Relaxed surfaces of SrCaAs2Sb2In4 (P21/m)

Miller indices refer to the conventional cell with roughly a = 7.4 Å, b = 4.3 Å, c = 18.0 Å, beta = 90.0°. A slab's termination, or an adsorbate's site, needn't be the most stable one. Unless it was free, the lattice is the bulk crystal's, which may come from another functional.

A (100) slab (8 As, 4 Ca, 16 In, 8 Sb and 4 Sr atoms), relaxed in r2SCAN+rVV10:
40
Lattice="4.3349 0 0 0 18.2478 0 0 0 32.0641" pbc="T T F"
In 3.251 12.127 8.467
In 3.251 14.854 8.688
Sb 1.084 16.545 8.816
Sb 1.084 10.505 8.968
Sr 3.251 0.29 10.489
Ca 3.251 8.8 10.741
In 1.084 12.144 11.543
In 1.084 15.053 11.545
As 1.084 2.016 11.649
As 1.084 7.237 11.767
As 3.251 16.239 12.714
In 3.251 3.192 12.76
In 3.251 5.991 12.836
As 3.251 10.995 12.766
Sr 1.084 0 14.055
Ca 1.084 9.113 14.078
In 3.251 12.241 15.171
In 3.251 15.023 15.157
Sb 3.251 2.108 15.467
Sb 3.251 7.171 15.486
Sb 1.084 11.077 16.578
Sb 1.084 16.141 16.598
In 1.084 3.225 16.907
In 1.084 6.008 16.893
Sr 3.251 0.001 18.009
Ca 3.251 9.136 17.986
In 1.084 12.257 19.228
As 1.084 7.253 19.298
In 1.084 15.057 19.305
As 1.084 2.009 19.35
As 3.251 11.012 20.297
As 3.251 16.233 20.416
In 3.251 3.196 20.519
In 3.251 6.104 20.521
Ca 1.084 9.448 21.323
Sr 1.084 17.959 21.575
Sb 3.251 7.744 23.096
Sb 3.251 1.703 23.248
In 1.084 3.395 23.376
In 1.084 6.122 23.597

A (100) slab (8 As, 4 Ca, 16 In, 8 Sb and 4 Sr atoms), relaxed in r2SCAN+rVV10:
40
Lattice="4.3349 0 0 0 18.2478 0 0 0 31.4871" pbc="T T F"
In 1.084 12.129 8.347
In 1.084 14.907 8.394
As 3.251 16.391 8.695
As 3.251 10.685 8.82
Sr 1.084 0.108 10.086
Ca 1.084 8.968 10.311
Sb 3.251 2.186 11.205
In 3.251 12.193 11.191
In 3.251 15.004 11.165
Sb 3.251 7.069 11.307
Sb 1.084 11.073 12.629
Sb 1.084 16.149 12.57
In 1.084 3.195 12.704
In 1.084 5.996 12.766
Sr 3.251 0.16 13.873
Ca 3.251 8.946 13.924
As 1.084 1.978 15.19
As 1.084 7.287 15.206
In 1.084 12.241 15.249
In 1.084 15.032 15.24
In 3.251 3.217 16.247
In 3.251 6.008 16.238
As 3.251 10.962 16.281
As 3.251 16.272 16.297
Ca 1.084 9.303 17.563
Sr 1.084 18.089 17.614
In 3.251 12.253 18.721
In 3.251 15.055 18.783
Sb 3.251 2.1 18.917
Sb 3.251 7.176 18.858
Sb 1.084 11.181 20.18
In 1.084 3.246 20.322
In 1.084 6.057 20.296
Sb 1.084 16.063 20.282
Ca 3.251 9.281 21.176
Sr 3.251 18.141 21.402
As 1.084 7.565 22.667
As 1.084 1.858 22.792
In 3.251 3.342 23.094
In 3.251 6.12 23.14

A (001) slab (4 As, 2 Ca, 8 In, 4 Sb and 2 Sr atoms), relaxed in r2SCAN+rVV10 with the first 8 atoms held:
20
Lattice="4.3349 0 0 0 7.539 0 0 0 30.8757" pbc="T T F"
As 1.084 6.945 12.607
Sb 3.251 3.126 12.709
In 3.251 0.505 13.883
In 1.084 4.555 13.887
In 3.251 0.49 16.678
In 1.084 4.563 16.659
Sb 3.251 3.123 17.802
As 1.084 6.942 17.936
In 1.084 7.48 7.073
In 3.251 3.051 8.43
Sb 1.084 4.718 8.575
As 3.251 0.577 9.026
Ca 1.084 1.719 10.761
Ca 3.251 5.799 10.835
Sr 1.084 1.779 19.949
Sr 3.251 5.741 19.883
As 3.251 0.544 21.854
Sb 1.084 4.655 22.316
In 3.251 2.992 22.537
In 1.084 7.428 23.772

A (110) slab (12 As, 6 Ca, 24 In, 12 Sb and 6 Sr atoms), relaxed in r2SCAN+rVV10 with the first 20 atoms held:
60
Lattice="8.6964 0 0 -0.0016 18.2478 0 0 0 28.0646" pbc="T T F"
In 3.12 3.258 12.698
In 3.127 6.031 12.702
In 7.731 3.24 12.849
In 7.718 6.035 12.841
As 7.639 10.937 12.796
Sb 3.248 11.04 12.771
Sb 3.246 16.133 12.77
As 7.637 16.267 12.795
Sr 1.045 0.058 14.004
Ca 1.017 9.064 13.989
Ca 5.517 9.184 14.076
Sr 5.489 18.189 14.06
In 7.512 12.213 15.223
In 7.499 15.008 15.216
As 7.594 1.981 15.27
Sb 3.288 2.115 15.294
Sb 3.286 7.208 15.293
As 7.591 7.31 15.268
In 3.407 12.217 15.363
In 3.414 14.989 15.367
In 7.725 12.187 8.489
In 7.732 14.94 8.518
Sb 5.457 16.514 8.73
Sb 5.467 10.597 8.8
In 3.18 12.186 8.799
In 3.166 14.944 8.783
As 1.065 10.686 9.117
As 1.071 16.468 9.058
Sr 7.667 0.172 10.439
Sr 3.192 0.27 10.372
Ca 3.148 8.859 10.515
Ca 7.696 8.973 10.593
Sb 5.458 2.213 11.464
Sb 5.455 7.121 11.495
In 0.94 12.19 11.535
In 5.598 12.154 11.484
In 0.933 15.034 11.525
In 5.599 15.055 11.482
As 1.053 2.01 11.57
As 1.048 7.284 11.614
In 5.601 3.214 16.539
In 5.594 6.058 16.529
As 5.486 10.964 16.451
As 5.481 16.238 16.494
In 0.935 3.193 16.583
In 0.936 6.094 16.581
Sb 1.079 11.127 16.57
Sb 1.076 16.035 16.601
Ca 7.535 9.275 17.472
Ca 3.386 9.389 17.55
Sr 7.563 18.076 17.626
Sr 3.342 17.978 17.693
As 5.469 7.562 18.948
As 5.463 1.78 19.006
Sb 1.077 1.734 19.334
In 3.368 3.304 19.281
In 3.354 6.062 19.265
Sb 1.067 7.651 19.264
In 7.498 3.308 19.546
In 7.506 6.06 19.576

A (101) slab (16 As, 8 Ca, 32 In, 16 Sb and 8 Sr atoms), relaxed in r2SCAN+rVV10 with the first 32 atoms held:
80
Lattice="8.6697 0 0 0 19.7445 0 0 0 29.3351" pbc="T T F"
Sb 1.084 16.597 12.724
Sb 5.419 16.597 12.724
In 3.251 12.432 12.897
In 7.586 12.432 12.897
In 3.251 5.77 12.965
In 7.586 5.77 12.965
Ca 1.084 9.174 12.958
Ca 5.419 9.174 12.958
Sr 3.251 19.1 13.091
Sr 7.586 19.1 13.091
As 1.084 1.603 13.495
As 5.419 1.603 13.495
In 3.251 3.181 14.019
In 7.586 3.181 14.019
Sb 1.084 11.889 14.668
Sb 5.419 11.889 14.668
Sb 3.251 7.855 14.939
Sb 7.586 7.855 14.939
In 1.084 16.563 15.588
In 5.419 16.563 15.588
As 3.251 18.142 16.112
As 7.586 18.142 16.112
Sr 1.084 0.645 16.516
Sr 5.419 0.645 16.516
Ca 3.251 10.57 16.648
Ca 7.586 10.57 16.648
In 1.084 13.974 16.641
In 5.419 13.974 16.641
In 1.084 7.313 16.709
In 5.419 7.313 16.709
Sb 3.251 3.147 16.882
Sb 7.586 3.147 16.882
Sb 5.419 7.634 7.31
Sb 3.681 5.327 7.715
Sb 7.156 5.327 7.715
In 5.419 13.484 9.117
As 3.253 15.089 9.105
As 7.585 15.089 9.105
In 1.084 10.411 9.305
In 1.084 13.356 9.266
In 1.084 4.605 9.481
Sr 1.084 17.436 9.527
Sr 5.419 17.478 9.529
In 5.419 10.605 9.587
Sb 3.232 0.185 9.776
Sb 7.605 0.185 9.776
In 5.419 4.37 9.88
Ca 3.245 7.717 9.894
Ca 7.592 7.717 9.894
In 5.419 1.684 10.743
In 1.084 1.791 10.661
As 3.245 10.318 11.216
As 7.592 10.318 11.216
As 1.084 6.507 11.467
As 5.419 6.507 11.529
In 3.256 14.999 11.833
In 7.581 14.999 11.833
In 1.084 4.74 17.773
In 5.419 4.739 17.774
As 3.302 13.274 18.19
As 7.535 13.274 18.19
As 1.084 9.414 18.348
As 5.419 9.398 18.324
In 3.262 18.144 18.867
In 7.575 18.144 18.867
Ca 5.419 11.829 19.742
In 2.781 15.487 19.725
In 8.056 15.487 19.725
Ca 1.084 11.94 19.836
Sb 5.419 19.619 19.848
Sb 1.084 19.658 19.807
Sr 3.251 2.381 20.093
Sr 7.586 2.381 20.093
In 3.254 9.284 20.191
In 7.583 9.284 20.191
In 3.251 6.37 20.318
In 7.586 6.37 20.318
As 1.084 4.673 20.485
As 5.419 4.671 20.485
Sb 1.084 14.474 21.683

A (101) slab (16 As, 8 Ca, 32 In, 16 Sb and 8 Sr atoms), relaxed in r2SCAN+rVV10 with the first 32 atoms held:
80
Lattice="8.6697 0 0 0 19.7445 0 0 0 29.3351" pbc="T T F"
Sb 1.084 16.597 12.724
Sb 5.419 16.597 12.724
In 3.251 12.432 12.897
In 7.586 12.432 12.897
In 3.251 5.77 12.965
In 7.586 5.77 12.965
Ca 1.084 9.174 12.958
Ca 5.419 9.174 12.958
Sr 3.251 19.1 13.091
Sr 7.586 19.1 13.091
As 1.084 1.603 13.495
As 5.419 1.603 13.495
In 3.251 3.181 14.019
In 7.586 3.181 14.019
Sb 1.084 11.889 14.668
Sb 5.419 11.889 14.668
Sb 3.251 7.855 14.939
Sb 7.586 7.855 14.939
In 1.084 16.563 15.588
In 5.419 16.563 15.588
As 3.251 18.142 16.112
As 7.586 18.142 16.112
Sr 1.084 0.645 16.516
Sr 5.419 0.645 16.516
Ca 3.251 10.57 16.648
Ca 7.586 10.57 16.648
In 1.084 13.974 16.641
In 5.419 13.974 16.641
In 1.084 7.313 16.709
In 5.419 7.313 16.709
Sb 3.251 3.147 16.882
Sb 7.586 3.147 16.882
Sb 5.419 7.298 7.295
Sb 3.499 5.184 7.802
Sb 7.338 5.184 7.802
In 5.419 13.492 9.149
As 3.251 15.103 9.11
As 7.586 15.103 9.11
In 1.084 10.412 9.321
In 1.084 13.363 9.273
In 1.084 4.635 9.539
Sr 1.084 17.434 9.514
Sr 5.419 17.483 9.521
In 5.419 10.608 9.575
Sb 3.225 0.184 9.787
Sb 7.612 0.184 9.787
In 5.419 4.333 9.792
Ca 3.257 7.7 9.875
Ca 7.58 7.7 9.875
In 5.419 1.681 10.75
In 1.084 1.827 10.661
As 3.246 10.314 11.223
As 7.591 10.314 11.223
As 1.084 6.534 11.493
As 5.419 6.47 11.516
In 3.255 15.001 11.832
In 7.582 15.001 11.832
In 1.084 4.74 17.771
In 5.419 4.739 17.773
As 3.302 13.275 18.193
As 7.535 13.275 18.193
As 5.419 9.393 18.331
As 1.084 9.411 18.352
In 3.26 18.147 18.864
In 7.577 18.147 18.864
Ca 5.419 11.83 19.742
In 2.777 15.49 19.72
In 8.06 15.49 19.72
Ca 1.084 11.944 19.837
Sb 1.084 19.661 19.814
Sb 5.419 19.621 19.852
Sr 3.251 2.383 20.092
Sr 7.586 2.383 20.092
In 3.252 9.286 20.193
In 7.585 9.286 20.193
In 3.251 6.373 20.329
In 7.586 6.373 20.329
As 1.084 4.68 20.484
As 5.419 4.678 20.486
Sb 1.084 14.479 21.683
